Relaxed structures: Cmcm YGe(010) on Cmce Ba5Sb4(100)

5 cells of YGe(010) on 1 of Ba5Sb4(100), with [10-2] along [010]; the film is strained by +2.9% and −4.9% in the plane and +0.8% along its normal. The learned potential PET-MAD placed the film on the substrate, for up to three pairs of terminations. DFT then relaxed up to 6 Å on each side of the interface, with the rest of the substrate held and the rest of the film rigid, and the same atoms of each slab alone.

The interface (30 Ba, 30 Ge, 24 Sb and 30 Y atoms), relaxed in r2SCAN+rVV10:
114
Lattice="9.0642 0 0 0 9.1066 0 0 0 56" pbc="T T F"
Sb 9.062 -0.001 7.592
Sb 4.533 4.553 7.595
Ba 2.857 1.688 8.484
Ba 7.39 2.866 8.491
Ba 1.677 6.245 8.485
Ba 6.205 7.418 8.491
Sb 5.549 1.024 10.989
Sb 1.018 3.528 10.987
Sb 8.053 5.58 10.988
Sb 3.52 8.085 10.994
Ba 4.533 4.554 11.082
Ba 9.063 9.105 11.081
Ba 2.992 1.511 13.629
Ba 7.524 3.042 13.629
Ba 1.54 6.064 13.629
Ba 6.072 7.596 13.629
Sb 0 0 14.564
Sb 4.532 4.553 14.564
Sb 4.532 0 16.394
Sb 0 4.553 16.394
Ba 7.524 1.511 17.33
Ba 2.992 3.042 17.33
Ba 6.072 6.064 17.33
Ba 1.54 7.596 17.33
Ba 4.532 0 19.932
Sb 1.024 1.03 19.932
Sb 5.556 3.524 19.932
Ba 0 4.553 19.932
Sb 3.509 5.583 19.932
Sb 8.041 8.077 19.932
Ba 7.524 1.511 22.535
Ba 2.992 3.042 22.535
Ba 6.072 6.064 22.535
Ba 1.54 7.596 22.535
Sb 4.532 0 23.47
Sb 0 4.553 23.47
Sb 0 0 25.301
Sb 4.532 4.553 25.301
Ba 2.992 1.511 26.236
Ba 7.524 3.042 26.236
Ba 1.54 6.064 26.236
Ba 6.072 7.596 26.236
Ba 4.534 4.55 28.713
Ba 0 9.102 28.682
Sb 5.561 1.039 28.849
Sb 3.504 8.061 28.848
Sb 1.255 3.291 28.853
Sb 7.812 5.806 28.852
Ba 7.642 3.045 31.224
Ba 1.428 6.045 31.223
Ba 3.01 1.53 31.276
Ba 6.055 7.566 31.275
Sb 0.002 9.095 32.31
Sb 4.537 4.541 32.441
Ge 7.17 0.883 34.092
Ge 0.004 4.536 34.108
Ge 1.901 8.19 34.092
Ge 3.619 2.672 34.368
Ge 5.454 6.399 34.363
Y 0.864 1.844 34.72
Y 8.209 7.229 34.719
Y 4.535 9.089 34.732
Y 6.395 3.631 34.767
Y 2.677 5.442 34.767
Y 7.264 0.852 37.14
Y 0.006 4.535 37.139
Y 1.812 8.218 37.14
Y 3.658 2.733 37.221
Y 5.419 6.336 37.22
Ge 0.892 1.819 37.735
Ge 8.182 7.251 37.735
Ge 6.378 3.596 37.765
Ge 2.697 5.474 37.763
Ge 4.538 9.088 37.756
Ge 2.733 0.889 39.584
Ge 8.171 2.71 39.584
Ge 4.546 4.532 39.584
Ge 0.92 6.353 39.584
Ge 6.359 8.174 39.584
Y 5.452 1.798 40.179
Y 1.826 3.62 40.179
Y 7.265 5.441 40.179
Y 3.639 7.262 40.179
Y 0.013 9.084 40.179
Y 2.732 0.886 42.566
Y 8.171 2.708 42.566
Y 4.545 4.529 42.566
Y 0.92 6.35 42.566
Y 6.358 8.171 42.566
Ge 5.451 1.796 43.162
Ge 1.826 3.618 43.162
Ge 7.264 5.439 43.162
Ge 3.638 7.26 43.162
Ge 0.013 9.082 43.162
Ge 7.26 0.892 44.923
Ge 3.635 2.713 44.923
Ge 0.009 4.534 44.923
Ge 5.447 6.356 44.923
Ge 1.822 8.177 44.923
Y 0.914 1.799 45.58
Y 6.353 3.62 45.58
Y 2.727 5.442 45.58
Y 8.166 7.263 45.58
Y 4.54 9.084 45.58
Y 7.255 0.891 48.184
Y 3.629 2.712 48.184
Y 0.004 4.533 48.184
Y 5.442 6.355 48.184
Y 1.816 8.176 48.184
Ge 0.91 1.802 48.394
Ge 6.349 3.624 48.394
Ge 2.723 5.445 48.394
Ge 8.162 7.266 48.394
Ge 4.536 9.088 48.394

The strained slab of Cmcm YGe(010) alone (30 Ge and 30 Y atoms), relaxed in r2SCAN+rVV10:
60
Lattice="9.0642 0 0 0 9.1066 0 0 0 28" pbc="T T F"
Ge 7.266 0.88 6.934
Ge 3.64 2.701 6.934
Ge 0.015 4.523 6.934
Ge 5.453 6.344 6.933
Ge 1.827 8.166 6.934
Y 0.921 1.79 7.165
Y 6.36 3.612 7.163
Y 2.734 5.433 7.163
Y 8.172 7.254 7.164
Y 4.547 9.076 7.164
Y 7.269 0.877 9.78
Y 3.643 2.699 9.78
Y 0.018 4.52 9.78
Y 5.456 6.341 9.779
Y 1.83 8.162 9.78
Ge 0.924 1.788 10.432
Ge 6.362 3.609 10.432
Ge 2.737 5.43 10.432
Ge 8.175 7.252 10.432
Ge 4.55 9.073 10.432
Ge 2.738 0.878 12.218
Ge 8.176 2.699 12.218
Ge 4.551 4.52 12.218
Ge 0.925 6.342 12.218
Ge 6.363 8.163 12.218
Y 5.457 1.787 12.812
Y 1.831 3.609 12.812
Y 7.27 5.43 12.812
Y 3.644 7.251 12.812
Y 0.018 9.072 12.812
Y 2.737 0.875 15.2
Y 8.176 2.696 15.2
Y 4.55 4.518 15.2
Y 0.924 6.339 15.2
Y 6.363 8.16 15.2
Ge 5.456 1.785 15.796
Ge 1.83 3.607 15.796
Ge 7.269 5.428 15.796
Ge 3.643 7.249 15.796
Ge 0.018 9.071 15.796
Ge 7.265 0.88 17.556
Ge 3.639 2.702 17.556
Ge 0.014 4.523 17.556
Ge 5.452 6.344 17.556
Ge 1.826 8.166 17.556
Y 0.919 1.788 18.213
Y 6.358 3.609 18.213
Y 2.732 5.43 18.213
Y 8.171 7.252 18.213
Y 4.545 9.073 18.213
Y 7.26 0.879 20.817
Y 3.634 2.701 20.817
Y 0.008 4.522 20.817
Y 5.447 6.344 20.817
Y 1.821 8.165 20.817
Ge 0.915 1.791 21.028
Ge 6.354 3.612 21.028
Ge 2.728 5.434 21.028
Ge 8.167 7.255 21.028
Ge 4.541 9.076 21.028

The interface (30 Ba, 30 Ge, 24 Sb and 30 Y atoms), relaxed in r2SCAN+rVV10:
114
Lattice="9.0642 0 0 0 9.1066 0 0 0 56" pbc="T T F"
Sb 9.062 -0.001 7.481
Sb 4.533 4.553 7.485
Ba 2.857 1.688 8.374
Ba 7.39 2.866 8.38
Ba 1.677 6.245 8.375
Ba 6.205 7.418 8.38
Sb 5.549 1.024 10.879
Sb 1.018 3.528 10.876
Sb 8.053 5.58 10.878
Sb 3.52 8.085 10.883
Ba 4.533 4.554 10.971
Ba 9.063 9.105 10.971
Ba 2.992 1.511 13.518
Ba 7.524 3.042 13.518
Ba 1.54 6.064 13.518
Ba 6.072 7.596 13.518
Sb 0 0 14.454
Sb 4.532 4.553 14.454
Sb 4.532 0 16.284
Sb 0 4.553 16.284
Ba 7.524 1.511 17.22
Ba 2.992 3.042 17.22
Ba 6.072 6.064 17.22
Ba 1.54 7.596 17.22
Ba 4.532 0 19.822
Sb 1.024 1.03 19.822
Sb 5.556 3.524 19.822
Ba 0 4.553 19.822
Sb 3.509 5.583 19.822
Sb 8.041 8.077 19.822
Ba 7.524 1.511 22.424
Ba 2.992 3.042 22.424
Ba 6.072 6.064 22.424
Ba 1.54 7.596 22.424
Sb 4.532 0 23.36
Sb 0 4.553 23.36
Sb 0 0 25.19
Sb 4.532 4.553 25.19
Ba 2.992 1.511 26.126
Ba 7.524 3.042 26.126
Ba 1.54 6.064 26.126
Ba 6.072 7.596 26.126
Sb 5.615 1.094 28.731
Ba 4.527 4.548 28.664
Sb 3.436 8 28.729
Ba 9.058 9.102 28.66
Sb 1.023 3.528 28.769
Sb 8.032 5.573 28.769
Ba 2.976 1.509 31.178
Ba 7.434 2.951 31.225
Ba 1.615 6.143 31.238
Ba 6.064 7.577 31.183
Sb 9.045 9.101 32.176
Sb 4.521 4.54 32.273
Ge 4.497 9.095 33.886
Y 7.247 0.746 34.697
Y 1.746 8.342 34.702
Y 3.649 2.74 34.75
Y 5.339 6.347 34.752
Y 9.025 4.543 34.9
Ge 6.404 3.509 35.418
Ge 2.584 5.575 35.415
Ge 0.879 1.86 35.543
Ge 8.107 7.227 35.541
Ge 2.629 0.94 37.235
Ge 8.106 2.723 37.242
Ge 4.495 4.541 37.231
Ge 0.882 6.36 37.242
Ge 6.359 8.143 37.233
Y 5.375 1.754 37.752
Y 3.612 7.328 37.753
Y 1.794 3.647 37.852
Y 7.194 5.437 37.851
Y 9.025 9.095 37.851
Y 2.681 0.899 40.204
Y 8.119 2.72 40.204
Y 4.494 4.541 40.204
Y 0.868 6.363 40.204
Y 6.306 8.184 40.204
Ge 5.4 1.809 40.8
Ge 1.774 3.63 40.8
Ge 7.212 5.452 40.8
Ge 3.587 7.273 40.8
Ge 9.025 9.094 40.8
Ge 7.213 0.901 42.609
Ge 3.587 2.723 42.609
Ge 9.026 4.544 42.609
Ge 5.4 6.365 42.609
Ge 1.775 8.187 42.609
Y 0.868 1.811 43.204
Y 6.307 3.632 43.204
Y 2.681 5.454 43.204
Y 8.12 7.275 43.204
Y 4.494 9.096 43.204
Y 7.212 0.901 45.59
Y 3.586 2.722 45.59
Y 9.024 4.544 45.59
Y 5.399 6.365 45.59
Y 1.773 8.186 45.59
Ge 0.864 1.813 46.17
Ge 6.303 3.634 46.17
Ge 2.677 5.455 46.17
Ge 8.115 7.277 46.17
Ge 4.49 9.098 46.17
Ge 2.679 0.905 48.049
Ge 8.117 2.727 48.049
Ge 4.492 4.548 48.049
Ge 0.866 6.369 48.049
Ge 6.305 8.191 48.049
Y 5.397 1.817 48.509
Y 1.771 3.638 48.509
Y 7.21 5.459 48.509
Y 3.584 7.28 48.509
Y 9.023 9.102 48.509

The strained slab of Cmcm YGe(010) alone (30 Ge and 30 Y atoms), relaxed in r2SCAN+rVV10:
60
Lattice="9.0642 0 0 0 9.1066 0 0 0 26.88" pbc="T T F"
Y 7.21 0.888 6.634
Y 3.585 2.709 6.634
Y 9.023 4.531 6.634
Y 5.397 6.352 6.634
Y 1.772 8.174 6.634
Ge 0.865 1.799 7.045
Ge 6.304 3.62 7.046
Ge 2.678 5.442 7.045
Ge 8.117 7.263 7.048
Ge 4.491 9.084 7.046
Ge 2.675 0.889 9.011
Ge 8.114 2.71 9.011
Ge 4.488 4.532 9.011
Ge 0.862 6.353 9.01
Ge 6.301 8.174 9.01
Y 5.394 1.8 9.533
Y 1.768 3.621 9.532
Y 7.207 5.442 9.533
Y 3.581 7.264 9.532
Y 9.02 9.085 9.533
Y 2.674 0.888 11.941
Y 8.113 2.71 11.941
Y 4.487 4.531 11.941
Y 0.861 6.352 11.941
Y 6.3 8.174 11.941
Ge 5.393 1.799 12.537
Ge 1.767 3.62 12.537
Ge 7.206 5.441 12.537
Ge 3.58 7.263 12.537
Ge 9.019 9.084 12.537
Ge 7.207 0.891 14.346
Ge 3.581 2.712 14.346
Ge 9.02 4.534 14.346
Ge 5.394 6.355 14.346
Ge 1.768 8.176 14.346
Y 0.862 1.801 14.941
Y 6.3 3.622 14.941
Y 2.674 5.443 14.941
Y 8.113 7.265 14.941
Y 4.487 9.086 14.941
Y 7.205 0.891 17.326
Y 3.579 2.712 17.326
Y 9.018 4.533 17.326
Y 5.392 6.355 17.326
Y 1.766 8.176 17.326
Ge 0.857 1.802 17.907
Ge 6.296 3.624 17.907
Ge 2.67 5.445 17.907
Ge 8.109 7.266 17.907
Ge 4.483 9.088 17.907
Ge 2.672 0.895 19.786
Ge 8.111 2.716 19.786
Ge 4.485 4.538 19.786
Ge 0.859 6.359 19.786
Ge 6.298 8.18 19.786
Y 5.39 1.806 20.246
Y 1.765 3.627 20.246
Y 7.203 5.449 20.246
Y 3.577 7.27 20.246
Y 9.016 9.091 20.246
